Relaxed structures: P21/m MoTe2(001) on Pmn21 Ag3PS4(110)

3 cells of MoTe2(001) on 1 of Ag3PS4(110), with [100] along [001]; the film is strained by +2.5% and −2.8% in the plane and +0.8% along its normal. The learned potential PET-MAD placed the film on the substrate, for up to three pairs of terminations. DFT then relaxed up to 6 Å on each side of the interface, with the rest of the substrate held and the rest of the film rigid, and the same atoms of each slab alone.

The strained slab of P21/m MoTe2(001) alone (12 Mo and 24 Te atoms), relaxed in r2SCAN+rVV10:
36
Lattice="6.4887 0 0 0 10.2028 0 0 0 25.6" pbc="T T F"
Te 0.392 1.649 7.161
Te 0.392 5.049 7.161
Te 0.392 8.45 7.161
Te 3.683 3.349 7.727
Te 3.683 6.75 7.727
Te 3.683 10.151 7.727
Mo 6.186 3.349 9.119
Mo 6.186 6.75 9.119
Mo 6.186 10.151 9.119
Mo 2.066 1.649 9.287
Mo 2.066 5.05 9.287
Mo 2.066 8.451 9.287
Te 4.571 1.649 10.667
Te 4.571 5.05 10.667
Te 4.571 8.451 10.667
Te 1.361 3.35 11.246
Te 1.361 6.751 11.246
Te 1.361 10.151 11.246
Te 3.94 3.352 14.225
Te 3.94 6.753 14.225
Te 3.94 10.154 14.225
Te 0.671 1.653 14.831
Te 0.671 5.053 14.831
Te 0.671 8.454 14.831
Mo 4.645 1.654 16.183
Mo 4.645 5.055 16.183
Mo 4.645 8.456 16.183
Mo 2.302 3.357 16.37
Mo 2.302 6.758 16.37
Mo 2.302 10.159 16.37
Te 6.272 3.358 17.746
Te 6.272 6.76 17.746
Te 6.272 10.16 17.746
Te 3.014 1.657 18.326
Te 3.014 5.058 18.326
Te 3.014 8.458 18.326

The interface (30 Ag, 12 Mo, 10 P, 40 S and 24 Te atoms), relaxed in r2SCAN+rVV10:
116
Lattice="6.4887 0 0 0 10.2028 0 0 0 51.2" pbc="T T F"
S 2.796 2.796 6.732
S 5.881 5.704 7.236
Ag 0.504 3.482 7.329
Ag 3.563 4.923 7.739
S 2.809 9.901 7.76
S 5.54 1.504 8.047
P 3.485 1.573 8.221
Ag 0.564 9.786 8.742
P 0.024 6.141 9.129
S 2.07 6.284 9.187
S 5.683 7.964 9.628
Ag 3.175 8.554 9.789
S 2.875 2.144 10.137
Ag 0.364 2.407 10.114
S 5.83 4.733 10.48
Ag 3.256 4.637 10.763
Ag 6.468 8.892 11.825
Ag 3.581 0.639 12.186
S 6.021 1.161 12.231
S 2.545 8.57 12.18
Ag 0.337 5.295 12.677
S 2.776 5.39 13.193
S 5.451 7.331 13.546
P 3.411 7.319 13.559
P 0.167 1.714 14.115
S 2.207 1.702 14.128
S 6.021 3.643 14.481
Ag 3.581 3.738 14.997
S 2.776 7.871 15.444
S 5.789 0.463 15.494
Ag 0.337 8.394 15.488
Ag 3.223 0.141 15.849
Ag 6.468 4.287 16.902
S 2.545 3.965 17.257
Ag 3.581 6.236 17.264
S 6.021 6.759 17.308
Ag 0.337 0.69 17.754
S 2.776 0.785 18.27
P 3.411 2.714 18.637
S 5.451 2.725 18.624
P 0.167 7.311 19.192
S 2.207 7.3 19.205
S 6.021 9.24 19.559
Ag 3.581 9.335 20.074
S 2.776 3.266 20.521
Ag 0.337 3.789 20.565
S 5.789 6.06 20.571
Ag 3.223 5.738 20.926
Ag 6.468 9.884 21.979
Ag 3.581 1.631 22.341
S 2.545 9.562 22.335
S 6.021 2.154 22.385
Ag 0.337 6.287 22.832
S 2.776 6.382 23.347
P 3.411 8.311 23.714
S 5.451 8.323 23.701
P 0.167 2.706 24.269
S 2.207 2.694 24.282
S 6.021 4.635 24.636
Ag 3.581 4.73 25.151
S 5.789 1.455 25.648
S 2.776 8.864 25.598
Ag 0.337 9.386 25.642
Ag 3.302 1.089 25.848
Ag 0.026 5.267 27.091
S 2.589 5.115 27.417
S 6.056 7.779 27.5
Ag 3.543 7.5 27.685
Ag 0.105 1.47 28.027
S 2.6 1.838 28.156
S 5.38 3.643 28.697
P 3.334 3.693 28.712
P 0.074 8.292 29.447
Ag 3.596 10.149 29.385
S 2.143 8.19 29.749
S 5.989 10.191 29.949
Ag 0.455 4.907 30.265
S 2.693 3.971 30.644
S 5.673 6.984 30.73
Ag 3.179 6.367 31.235
Te 0.4 1.726 33.479
Te 0.381 5.098 33.501
Te 0.436 8.552 33.47
Te 3.579 0.035 34.014
Te 3.545 6.808 34.042
Te 3.572 3.405 34.078
Mo 1.086 0.029 35.449
Mo 1.066 6.829 35.431
Mo 1.076 3.413 35.466
Mo 5.203 1.716 35.609
Mo 5.186 5.111 35.608
Mo 5.196 8.53 35.564
Te 2.703 1.712 37.002
Te 2.686 5.129 36.999
Te 2.705 8.521 36.975
Te 5.864 6.833 37.549
Te 5.871 0.003 37.56
Te 5.867 3.418 37.582
Te 2.047 0.002 40.607
Te 2.047 3.403 40.607
Te 2.047 6.804 40.607
Te 5.304 1.708 41.219
Te 5.304 5.109 41.219
Te 5.304 8.51 41.219
Mo 1.338 1.705 42.564
Mo 1.338 5.106 42.564
Mo 1.338 8.507 42.564
Mo 3.681 0.006 42.758
Mo 3.681 3.407 42.758
Mo 3.681 6.808 42.758
Te 6.198 0.007 44.129
Te 6.198 3.408 44.129
Te 6.198 6.809 44.129
Te 2.963 1.706 44.713
Te 2.963 5.106 44.713
Te 2.963 8.507 44.713

The strained slab of P21/m MoTe2(001) alone (12 Mo and 24 Te atoms), relaxed in r2SCAN+rVV10:
36
Lattice="6.4887 0 0 0 10.2028 0 0 0 25.6" pbc="T T F"
Te 0.363 1.701 7.163
Te 0.363 5.102 7.164
Te 0.363 8.503 7.163
Te 3.549 0.001 7.727
Te 3.549 3.402 7.727
Te 3.548 6.803 7.726
Mo 1.051 0.002 9.123
Mo 1.051 3.4 9.123
Mo 1.051 6.803 9.123
Mo 5.17 1.702 9.281
Mo 5.17 5.104 9.282
Mo 5.17 8.502 9.282
Te 2.673 1.701 10.669
Te 2.673 5.102 10.668
Te 2.673 8.503 10.668
Te 5.851 0.001 11.245
Te 5.851 3.402 11.246
Te 5.851 6.803 11.247
Te 1.998 3.392 14.22
Te 1.998 6.793 14.22
Te 1.998 10.194 14.22
Te 5.255 1.697 14.832
Te 5.255 5.098 14.832
Te 5.255 8.499 14.832
Mo 1.29 1.694 16.177
Mo 1.29 5.095 16.177
Mo 1.29 8.496 16.177
Mo 3.632 3.397 16.37
Mo 3.632 6.797 16.37
Mo 3.632 10.198 16.37
Te 6.15 3.398 17.741
Te 6.15 6.798 17.741
Te 6.15 10.199 17.741
Te 2.915 1.695 18.326
Te 2.915 5.096 18.326
Te 2.915 8.497 18.326
